Relaxed crystal structures

Sr2Pd12Si7 (P-6), relaxed in r2SCAN:
{"group": "P-6", "cell": {"a": 10.025, "c": 3.869}, "sites": [["Sr", "1a", 0, 0, 0], ["Sr", "1d", "1/3", "2/3", 0.5], ["Pd", "3j", 0.1044, 0.3943, 0], ["Pd", "3j", 0.3972, 0.2146, 0], ["Pd", "3k", 0.0488, 0.7689, 0.5], ["Pd", "3k", 0.5351, 0.1013, 0.5], ["Si", "1e", "2/3", "1/3", 0], ["Si", "3j", 0.0664, 0.6208, 0], ["Si", "3k", 0.2682, 0.0413, 0.5]]}

MoPdSi (Pnma), relaxed in r2SCAN:
{"group": "Pnma", "cell": {"a": 6.023, "b": 3.883, "c": 7.309}, "sites": [["Mo", "4c", 0.028, 0.25, 0.1728], ["Pd", "4c", 0.1453, 0.25, 0.5665], ["Si", "4c", 0.2483, 0.25, 0.8811]]}

ScPd2Si (Pnma), relaxed in r2SCAN:
{"group": "Pnma", "cell": {"a": 7.022, "b": 6.937, "c": 5.265}, "sites": [["Sc", "4c", 0.0272, 0.25, 0.1357], ["Pd", "8d", 0.1806, 0.0518, 0.5972], ["Si", "4c", 0.3808, 0.25, 0.8684]]}

Pd7InSi2 (I4/mmm), relaxed in r2SCAN:
{"group": "I4/mmm", "cell": {"a": 3.981, "c": 19.609}, "sites": [["Pd", "2a", 0, 0, 0], ["Pd", "4d", 0, 0.5, 0.25], ["Pd", "8g", 0, 0.5, 0.1055], ["In", "2b", 0, 0, 0.5], ["Si", "4e", 0, 0, 0.1744]]}

Pd2Si (Fm-3m), relaxed in r2SCAN:
{"group": "Fm-3m", "cell": {"a": 5.686}, "sites": [["Si", "4a", 0, 0, 0], ["Pd", "8c", 0.25, 0.25, 0.25]]}

La2Pd12Si7 (P-6), no spin, relaxed in r2SCAN:
{"group": "P-6", "cell": {"a": 9.959, "c": 3.931}, "sites": [["La", "1a", 0, 0, 0], ["La", "1d", "1/3", "2/3", 0.5], ["Pd", "3j", 0.1052, 0.3953, 0], ["Pd", "3j", 0.396, 0.2142, 0], ["Pd", "3k", 0.048, 0.7686, 0.5], ["Pd", "3k", 0.5388, 0.1079, 0.5], ["Si", "1e", "2/3", "1/3", 0], ["Si", "3j", 0.0671, 0.6212, 0], ["Si", "3k", 0.2684, 0.0416, 0.5]]}
